Relaxed structures: V6RuPd

One point defect at a time was put into V6RuPd: Ru-on-V antisite; Pd-on-Ru antisite. The perfect cell has 32 atoms. Its lattice was held, and the atoms relaxed.

A neutral Ru-on-V antisite in V6RuPd (Pm-3), 32-atom cell, relaxed in r2SCAN:
{"group": "Imm2", "cell": {"a": 9.52, "b": 9.52, "c": 9.52}, "sites": [["Pd", "4d", 0, 0.2504, 0.4989], ["Pd", "4d", 0, 0.2542, 0.9971], ["Ru", "2a", 0, 0, 0.1255], ["Ru", "4c", 0.2478, 0.5, 0.754], ["Ru", "4c", 0.2491, 0, 0.7519], ["V", "2a", 0, 0, 0.373], ["V", "2a", 0, 0, 0.6268], ["V", "2a", 0, 0, 0.8733], ["V", "2b", 0, 0.5, 0.1274], ["V", "2b", 0, 0.5, 0.3741], ["V", "2b", 0, 0.5, 0.6264], ["V", "2b", 0, 0.5, 0.8749], ["V", "8e", 0.1272, 0.2495, 0.2486], ["V", "8e", 0.1276, 0.2507, 0.7485], ["V", "8e", 0.2478, 0.1235, 0.5014], ["V", "8e", 0.2481, 0.1247, 0.0003]]}

A neutral Ru-on-V antisite in V6RuPd (Pm-3), 32-atom cell, relaxed in PBEsol:
{"group": "Imm2", "cell": {"a": 9.462, "b": 9.462, "c": 9.462}, "sites": [["Pd", "4d", 0, 0.2504, 0.4992], ["Pd", "4d", 0, 0.254, 0.9972], ["Ru", "2a", 0, 0, 0.126], ["Ru", "4c", 0.2481, 0.5, 0.7536], ["Ru", "4c", 0.2492, 0, 0.7516], ["V", "2a", 0, 0, 0.3739], ["V", "2a", 0, 0, 0.627], ["V", "2a", 0, 0, 0.8728], ["V", "2b", 0, 0.5, 0.1274], ["V", "2b", 0, 0.5, 0.3739], ["V", "2b", 0, 0.5, 0.6266], ["V", "2b", 0, 0.5, 0.8746], ["V", "8e", 0.1272, 0.2494, 0.2487], ["V", "8e", 0.1276, 0.2509, 0.7486], ["V", "8e", 0.248, 0.1233, 0.5015], ["V", "8e", 0.2481, 0.1245, 0.9999]]}

A neutral Pd-on-Ru antisite in V6RuPd (Pm-3), 32-atom cell, relaxed in r2SCAN:
{"group": "Im-3", "cell": {"a": 9.52}, "sites": [["Pd", "2a", 0, 0, 0], ["Pd", "8c", 0.25, 0.25, 0.25], ["Ru", "6b", 0, 0, 0.5], ["V", "24g", 0, 0.1236, 0.2538], ["V", "24g", 0, 0.3756, 0.2497]]}

A neutral Pd-on-Ru antisite in V6RuPd (Pm-3), 32-atom cell, relaxed in PBEsol:
{"group": "Im-3", "cell": {"a": 9.462}, "sites": [["Pd", "2a", 0, 0, 0], ["Pd", "8c", 0.25, 0.25, 0.25], ["Ru", "6b", 0, 0, 0.5], ["V", "24g", 0, 0.1237, 0.2536], ["V", "24g", 0, 0.3759, 0.2497]]}
